Relaxed structures from a DFT study of interstitial H at the As core of the 30° Shockley partial in GaAs (F-43m)

They can include metastable forms and reference structures, such as a clean host or a free molecule. Learned potentials proposed many of the starting structures, and made any amorphous part.

The defect in the dipole's cell (As288Ga288H), relaxed in r2SCAN:
577
Lattice="21.4436 -19.6645 0.9696 20.3312 19.6645 -0.8532 0 0 16.0337" pbc="T T T"
As 12.496 9.409 -0.362
Ga 28.728 10.246 -0.292
As 17.193 6.132 -0.187
As 24.153 6.127 -0.155
Ga 19.513 6.942 -0.154
Ga 26.459 6.946 -0.208
As 19.49 9.398 -0.167
As 26.43 9.399 -0.213
Ga 14.829 10.216 -0.236
Ga 21.807 10.212 -0.162
As 14.855 12.678 -0.207
Ga 24.127 13.489 -0.157
Ga 17.251 3.676 -0.121
Ga 24.218 3.674 -0.1
As 21.813 12.669 -0.126
Ga 17.186 13.488 -0.134
As 24.165 15.945 -0.078
Ga 15.11 0.406 0.035
Ga 22.026 0.401 0.044
As 17.25 15.944 -0.045
Ga 19.581 16.776 -0.019
As 12.83 -0.436 0.098
Ga 26.862 -2.858 0.236
Ga 12.944 -2.886 0.268
As 29.296 -6.938 0.401
Ga 10.698 -6.179 0.438
As 10.668 -3.742 0.419
As 31.642 -3.586 0.394
Ga 31.623 -6.069 0.494
As 8.389 -6.982 0.589
Ga 6.142 -2.887 0.712
H 9.241 -0.563 0.763
Ga 33.997 -2.809 0.861
As 6.282 -0.418 0.863
Ga 4.005 0.425 0.945
As 41.208 -0.425 1.114
Ga 38.924 0.413 1.171
As 4.238 2.879 1.204
As 34.161 -0.367 1.286
Ga 6.599 3.678 1.269
As 6.645 6.14 1.373
Ga 34.49 3.748 1.507
As 34.53 6.189 1.537
Ga 8.989 6.926 1.553
Ga 11.329 10.253 1.616
As 11.414 2.816 1.69
As 32.19 2.995 1.676
As 13.686 6.131 1.72
Ga 29.91 7.006 1.669
As 29.891 9.446 1.689
Ga 13.734 3.672 1.796
Ga 27.68 3.683 1.849
As 27.623 6.14 1.788
Ga 16.014 6.944 1.802
Ga 22.99 6.937 1.85
As 16 9.403 1.782
As 22.96 9.39 1.839
Ga 18.325 10.214 1.834
Ga 25.27 10.204 1.801
As 25.259 12.653 1.835
As 18.428 2.857 1.906
As 25.383 2.858 1.908
Ga 20.74 3.669 1.917
As 20.677 6.123 1.858
As 18.342 12.673 1.872
Ga 20.664 13.491 1.888
As 23.221 -0.419 2.045
As 30.042 -0.409 1.952
Ga 25.52 0.404 2.007
As 20.719 15.948 1.975
Ga 23.04 16.781 1.952
As 16.244 -0.412 2.081
Ga 11.739 0.408 2.111
Ga 18.55 0.405 2.051
As 18.73 -16.788 2.212
Ga 21.044 -15.958 2.179
As 21.044 -3.685 2.186
Ga 16.39 -2.864 2.202
Ga 23.357 -2.871 2.189
As 21.11 -13.502 2.255
Ga 16.501 -12.667 2.312
Ga 23.431 -12.684 2.266
As 16.505 -10.218 2.332
As 23.454 -10.227 2.291
Ga 18.814 -9.405 2.29
Ga 25.78 -9.417 2.335
As 18.792 -6.952 2.269
As 25.77 -6.959 2.306
Ga 14.146 -6.143 2.337
Ga 21.103 -6.138 2.255
As 14.095 -3.691 2.28
As 28.053 -3.68 2.283
Ga 30.372 -2.822 2.32
As 9.535 -0.603 2.251
Ga 11.868 -9.405 2.445
Ga 28.095 -6.137 2.378
Ga 32.167 0.655 2.378
As 30.452 -10.259 2.484
As 11.84 -6.954 2.453
As 32.793 -6.934 2.535
Ga 9.543 -3.028 2.486
Ga 7.23 -6.202 2.619
As 7.236 -3.764 2.688
Ga 35.134 -6.15 2.756
As 35.189 -3.692 2.844
Ga 37.544 -2.891 2.936
Ga 7.417 0.437 2.92
As 2.872 -0.417 2.955
Ga 0.577 0.418 3.026
As 37.783 -0.438 3.155
Ga 35.501 0.365 3.254
As 7.772 2.854 3.299
As 35.617 2.853 3.461
Ga 10.16 3.588 3.62
As 10.16 6.075 3.598
Ga 33.377 7.002 3.552
As 12.493 9.406 3.649
Ga 31.085 3.852 3.688
As 31.051 6.266 3.677
Ga 12.49 6.93 3.699
Ga 28.737 10.226 3.718
As 14.926 2.851 3.842
As 28.842 2.863 3.84
As 17.188 6.126 3.823
Ga 26.464 6.95 3.798
As 19.488 9.394 3.841
As 26.431 9.4 3.796
Ga 14.825 10.219 3.774
Ga 21.805 10.21 3.848
As 14.847 12.684 3.804
As 21.916 2.854 3.93
Ga 17.248 3.671 3.891
Ga 24.218 3.671 3.906
As 24.158 6.126 3.851
Ga 19.509 6.938 3.855
As 21.814 12.668 3.884
Ga 17.179 13.489 3.878
Ga 24.128 13.487 3.858
As 24.17 15.945 3.936
As 19.755 -0.416 4.047
Ga 22.052 0.401 4.034
Ga 28.914 0.382 3.976
As 17.237 15.947 3.973
Ga 19.567 16.777 3.992
As 26.63 -0.422 4.053
Ga 15.075 0.405 4.087
As 22.192 -16.784 4.175
Ga 17.579 -15.964 4.231
Ga 24.524 -15.958 4.184
As 17.571 -3.687 4.201
As 24.534 -3.693 4.216
Ga 19.873 -2.868 4.176
As 12.766 -0.432 4.202
As 17.643 -13.505 4.299
As 24.59 -13.5 4.271
Ga 19.954 -12.684 4.265
Ga 26.924 -12.689 4.337
As 19.97 -10.227 4.29
Ga 15.348 -9.407 4.343
Ga 22.287 -9.412 4.291
As 15.324 -6.959 4.324
As 22.27 -6.956 4.268
Ga 17.628 -6.139 4.27
Ga 24.591 -6.147 4.295
Ga 12.943 -2.884 4.293
Ga 26.851 -2.867 4.251
As 13.044 -10.225 4.418
As 26.954 -10.226 4.354
As 29.299 -6.934 4.409
As 31.657 -3.584 4.399
Ga 29.288 -9.409 4.461
Ga 10.686 -6.165 4.492
Ga 31.628 -6.068 4.5
As 10.656 -3.706 4.53
As 8.387 -6.994 4.606
Ga 6.156 -2.906 4.74
Ga 34.035 -2.847 4.853
As 6.333 -0.44 4.919
Ga 32.248 0.652 4.864
Ga 4.041 0.421 4.976
As 41.167 -0.421 5.124
Ga 38.874 0.414 5.202
As 4.239 2.878 5.218
As 34.37 -0.433 5.28
Ga 6.589 3.691 5.294
As 6.643 6.148 5.384
Ga 34.509 3.753 5.479
As 34.536 6.192 5.534
As 32.226 2.976 5.638
Ga 8.987 6.93 5.565
Ga 11.327 10.255 5.625
As 11.38 2.78 5.717
As 13.675 6.11 5.733
Ga 29.904 7.006 5.71
As 29.892 9.441 5.713
Ga 13.719 3.644 5.812
Ga 27.671 3.684 5.827
As 27.618 6.139 5.797
Ga 16.006 6.933 5.811
As 15.995 9.394 5.788
As 22.96 9.389 5.848
Ga 18.321 10.207 5.842
Ga 25.27 10.2 5.812
As 25.258 12.649 5.85
As 30.239 -0.352 5.948
As 18.44 2.857 5.911
As 25.376 2.856 5.916
Ga 20.749 3.671 5.924
As 20.682 6.124 5.865
Ga 22.993 6.936 5.855
As 18.34 12.664 5.877
Ga 20.66 13.486 5.896
Ga 18.603 0.407 6.037
Ga 25.484 0.402 6.041
As 20.712 15.943 5.978
Ga 23.028 16.78 5.96
As 16.317 -0.424 6.056
As 23.196 -0.423 6.063
As 18.719 -16.786 6.223
Ga 21.037 -15.957 6.189
As 21.042 -3.687 6.194
Ga 16.416 -2.877 6.202
Ga 23.353 -2.874 6.199
As 21.106 -13.501 6.264
Ga 16.506 -12.666 6.315
Ga 23.428 -12.68 6.275
As 16.507 -10.218 6.338
As 23.454 -10.223 6.3
Ga 18.815 -9.405 6.297
Ga 25.781 -9.41 6.347
As 18.791 -6.953 6.276
As 25.778 -6.95 6.316
Ga 14.167 -6.165 6.338
Ga 21.102 -6.14 6.264
As 14.126 -3.714 6.274
As 28.075 -3.66 6.288
Ga 30.4 -2.785 6.319
Ga 11.62 0.373 6.263
Ga 11.884 -9.456 6.44
As 11.877 -7.023 6.435
Ga 28.106 -6.122 6.385
As 30.451 -10.258 6.493
As 32.788 -6.933 6.545
Ga 7.232 -6.211 6.636
Ga 9.526 -3.008 6.631
As 7.225 -3.773 6.727
Ga 35.128 -6.149 6.774
As 35.172 -3.689 6.878
As 2.843 -0.418 6.945
Ga 37.521 -2.878 6.954
Ga 0.563 0.423 7.01
Ga 7.348 0.427 7.009
As 37.699 -0.417 7.197
As 9.522 -0.621 7.281
Ga 35.404 0.446 7.335
As 7.756 2.851 7.312
As 35.596 2.904 7.48
Ga 10.151 3.595 7.642
As 10.155 6.078 7.609
Ga 33.379 6.977 7.562
Ga 31.085 3.727 7.676
As 31.071 6.177 7.677
Ga 12.487 6.93 7.708
As 12.492 9.405 7.656
Ga 28.726 10.227 7.73
As 14.949 2.849 7.847
As 28.812 2.884 7.839
As 17.195 6.132 7.83
Ga 26.459 6.939 7.81
As 26.428 9.39 7.806
Ga 14.826 10.213 7.781
As 14.851 12.675 7.809
Ga 28.997 0.439 7.912
As 21.918 2.853 7.941
Ga 17.261 3.679 7.895
Ga 24.22 3.672 7.916
As 24.153 6.125 7.862
Ga 19.514 6.941 7.862
As 19.488 9.396 7.85
Ga 21.804 10.209 7.857
As 21.806 12.664 7.893
Ga 17.181 13.486 7.882
Ga 24.117 13.482 7.868
As 24.14 15.935 7.948
As 26.696 -0.41 8.031
As 17.241 15.942 7.97
Ga 19.569 16.776 7.996
As 12.968 -0.463 8.144
As 19.748 -0.417 8.067
Ga 15.213 0.408 8.058
Ga 22.041 0.4 8.054
As 22.188 -16.782 8.182
Ga 17.576 -15.957 8.245
Ga 24.52 -15.954 8.196
As 17.576 -3.692 8.214
As 24.541 -3.685 8.224
Ga 19.876 -2.869 8.187
As 17.639 -13.499 8.31
As 24.588 -13.498 8.278
Ga 19.951 -12.681 8.275
As 19.97 -10.224 8.3
Ga 22.287 -9.408 8.3
As 15.326 -6.969 8.338
As 22.273 -6.952 8.277
Ga 17.629 -6.144 8.281
Ga 24.594 -6.141 8.303
Ga 12.989 -2.925 8.292
Ga 26.86 -2.859 8.252
Ga 26.924 -12.695 8.353
As 13.042 -10.246 8.434
As 26.952 -10.23 8.366
Ga 15.345 -9.419 8.353
As 29.294 -6.935 8.419
As 31.642 -3.585 8.411
Ga 29.285 -9.41 8.471
Ga 10.736 -6.309 8.476
Ga 31.622 -6.067 8.511
As 10.759 -3.902 8.49
As 8.395 -7.005 8.615
Ga 6.108 -2.893 8.754
Ga 33.997 -2.808 8.877
As 6.151 -0.427 8.94
Ga 3.909 0.438 9.002
As 41.187 -0.424 9.117
Ga 38.908 0.415 9.179
As 4.221 2.883 9.234
As 34.163 -0.366 9.301
Ga 6.592 3.669 9.319
As 6.64 6.133 9.401
Ga 34.489 3.747 9.525
As 34.529 6.188 9.557
Ga 8.984 6.927 9.579
Ga 11.327 10.253 9.633
As 11.43 2.799 9.704
As 32.19 2.994 9.693
As 13.689 6.127 9.736
Ga 29.909 6.995 9.688
As 29.895 9.431 9.708
As 9.587 -0.635 9.84
Ga 13.744 3.668 9.813
As 27.622 6.134 9.806
Ga 16.015 6.944 9.819
As 15.999 9.402 9.799
Ga 25.273 10.207 9.818
As 18.441 2.859 9.921
As 25.382 2.856 9.926
Ga 20.749 3.674 9.932
Ga 27.679 3.679 9.867
As 20.683 6.127 9.874
Ga 22.994 6.94 9.866
As 22.963 9.393 9.856
Ga 18.323 10.213 9.852
As 18.335 12.67 9.888
As 25.268 12.657 9.852
Ga 20.654 13.487 9.907
As 30.042 -0.408 9.97
Ga 25.519 0.403 10.026
As 20.698 15.943 9.992
Ga 23.011 16.777 9.973
As 16.325 -0.42 10.092
As 23.219 -0.419 10.065
Ga 11.782 0.381 10.093
Ga 18.605 0.409 10.065
As 18.723 -16.786 10.228
Ga 21.036 -15.954 10.196
As 21.045 -3.684 10.205
Ga 16.424 -2.874 10.216
Ga 23.357 -2.871 10.208
As 21.105 -13.499 10.272
Ga 16.5 -12.669 10.33
Ga 23.427 -12.681 10.284
As 23.45 -10.224 10.309
Ga 18.814 -9.405 10.308
As 18.792 -6.952 10.289
As 25.768 -6.957 10.326
Ga 21.103 -6.138 10.273
As 14.14 -3.718 10.297
As 28.051 -3.679 10.301
Ga 30.371 -2.821 10.337
As 16.505 -10.219 10.352
Ga 25.777 -9.415 10.357
Ga 14.17 -6.169 10.351
Ga 28.094 -6.135 10.396
Ga 9.581 -3.029 10.445
Ga 32.168 0.654 10.397
As 30.449 -10.259 10.502
Ga 11.89 -9.471 10.465
As 11.889 -7.043 10.473
As 32.791 -6.934 10.551
Ga 7.241 -6.187 10.638
As 7.256 -3.746 10.705
Ga 35.132 -6.151 10.772
As 35.186 -3.692 10.861
Ga 7.495 0.367 10.887
Ga 37.541 -2.89 10.954
As 2.779 -0.422 10.98
Ga 0.511 0.425 11.046
As 37.782 -0.437 11.172
Ga 35.501 0.366 11.272
As 7.81 2.804 11.307
As 35.615 2.854 11.482
Ga 10.185 3.579 11.642
As 10.166 6.069 11.609
Ga 33.381 6.994 11.583
Ga 31.085 3.849 11.708
As 31.052 6.263 11.697
Ga 12.492 6.932 11.713
As 12.494 9.408 11.663
Ga 28.737 10.228 11.732
As 17.195 6.131 11.838
Ga 26.464 6.95 11.815
As 26.433 9.4 11.811
Ga 14.825 10.221 11.791
As 14.845 12.685 11.821
As 14.943 2.855 11.855
As 21.916 2.855 11.949
As 28.842 2.862 11.859
Ga 17.258 3.677 11.904
Ga 24.218 3.672 11.924
As 24.159 6.126 11.869
Ga 19.514 6.942 11.871
As 19.49 9.397 11.857
Ga 21.807 10.212 11.864
As 21.813 12.667 11.898
Ga 17.177 13.489 11.896
Ga 24.125 13.489 11.869
As 24.165 15.943 11.942
Ga 28.913 0.381 11.996
As 17.232 15.946 11.992
Ga 19.56 16.777 12.013
As 12.859 -0.436 12.146
As 19.761 -0.414 12.083
As 26.628 -0.421 12.073
Ga 15.132 0.406 12.059
Ga 22.056 0.403 12.06
As 22.177 -16.781 12.194
Ga 24.512 -15.95 12.21
As 17.577 -3.686 12.231
As 24.532 -3.69 12.236
Ga 19.877 -2.867 12.199
Ga 17.575 -15.962 12.251
As 17.641 -13.504 12.319
As 24.585 -13.495 12.29
Ga 19.951 -12.682 12.285
As 19.968 -10.225 12.311
Ga 22.284 -9.41 12.31
As 22.268 -6.955 12.288
Ga 17.631 -6.139 12.294
Ga 24.588 -6.145 12.314
Ga 12.957 -2.893 12.28
Ga 26.85 -2.866 12.27
Ga 26.924 -12.696 12.364
As 26.953 -10.23 12.374
Ga 15.349 -9.408 12.368
As 15.328 -6.96 12.355
As 29.298 -6.935 12.426
As 31.657 -3.584 12.416
As 13.049 -10.235 12.46
Ga 29.286 -9.41 12.48
Ga 10.715 -6.209 12.462
Ga 31.628 -6.068 12.517
As 10.697 -3.777 12.464
As 8.399 -6.995 12.615
Ga 6.141 -2.875 12.743
Ga 34.036 -2.847 12.872
As 6.252 -0.415 12.879
Ga 32.251 0.65 12.881
Ga 3.984 0.423 12.959
As 41.15 -0.422 13.159
Ga 38.862 0.414 13.23
As 4.237 2.874 13.228
As 34.373 -0.434 13.3
Ga 6.612 3.643 13.305
As 6.651 6.117 13.397
Ga 34.509 3.753 13.503
As 34.537 6.193 13.564
Ga 8.99 6.921 13.577
Ga 11.327 10.253 13.641
As 9.437 -0.577 13.747
As 11.423 2.794 13.716
As 32.227 2.975 13.657
As 13.688 6.127 13.744
Ga 29.905 7.012 13.727
As 29.891 9.448 13.73
Ga 13.731 3.665 13.821
Ga 27.671 3.687 13.845
As 27.618 6.143 13.814
Ga 16.014 6.944 13.826
As 16.001 9.402 13.804
Ga 25.273 10.209 13.826
As 18.436 2.859 13.93
As 25.376 2.858 13.935
Ga 20.747 3.672 13.942
As 20.682 6.126 13.882
Ga 22.994 6.94 13.872
As 22.964 9.393 13.863
Ga 18.326 10.212 13.859
As 18.343 12.668 13.894
As 25.268 12.66 13.857
Ga 20.663 13.489 13.911
As 30.24 -0.352 13.965
As 20.718 15.945 13.994
Ga 23.036 16.78 13.97
As 16.289 -0.415 14.087
As 23.193 -0.421 14.09
Ga 11.608 0.351 14.113
Ga 18.582 0.408 14.067
Ga 25.483 0.403 14.063
As 18.714 -16.787 14.242
Ga 21.031 -15.956 14.209
As 21.04 -3.685 14.219
Ga 16.402 -2.867 14.223
Ga 23.351 -2.872 14.22
As 21.104 -13.5 14.283
Ga 16.505 -12.664 14.337
Ga 23.426 -12.678 14.294
As 23.453 -10.221 14.318
Ga 18.814 -9.402 14.319
As 18.789 -6.95 14.302
As 25.778 -6.949 14.332
Ga 21.1 -6.138 14.285
As 14.109 -3.695 14.296
As 28.075 -3.66 14.305
Ga 30.401 -2.785 14.336
As 16.506 -10.215 14.364
Ga 25.781 -9.409 14.364
Ga 14.157 -6.146 14.358
Ga 28.106 -6.122 14.402
As 30.451 -10.264 14.508
Ga 11.878 -9.43 14.47
As 11.863 -6.99 14.465
Ga 9.53 -2.876 14.457
As 32.788 -6.934 14.562
Ga 7.239 -6.181 14.637
As 7.254 -3.744 14.708
Ga 35.128 -6.149 14.792
As 35.173 -3.689 14.897
Ga 7.538 0.373 14.91
Ga 37.523 -2.879 14.975
As 2.851 -0.419 14.963
Ga 0.571 0.421 15.038
As 37.701 -0.419 15.227
As 7.793 2.819 15.328
Ga 35.406 0.443 15.358
As 35.599 2.901 15.501
Ga 10.164 3.593 15.629
As 10.165 6.078 15.62
Ga 33.374 6.996 15.586
Ga 31.086 3.732 15.694
As 31.071 6.184 15.695
Ga 12.492 6.935 15.72
Ga 28.999 0.441 15.929
As 14.935 2.855 15.862
As 28.814 2.886 15.856
As 26.699 -0.409 16.048
As 21.913 2.854 15.96
As 19.726 -0.414 16.096
As 22.193 -16.783 16.196
Ga 24.526 -15.955 16.205
As 17.558 -3.682 16.238
As 24.542 -3.684 16.241
Ga 19.863 -2.867 16.208
Ga 17.578 -15.958 16.265
As 17.641 -13.5 16.329
As 24.591 -13.499 16.294
Ga 19.953 -12.681 16.295
As 19.972 -10.225 16.318
Ga 22.289 -9.409 16.318
As 22.274 -6.953 16.295
Ga 17.619 -6.136 16.303
Ga 24.595 -6.14 16.319
Ga 26.93 -12.7 16.357
As 26.955 -10.233 16.377
Ga 15.339 -9.405 16.375
As 15.312 -6.953 16.362
As 13.032 -10.221 16.464
Ga 29.287 -9.413 16.484
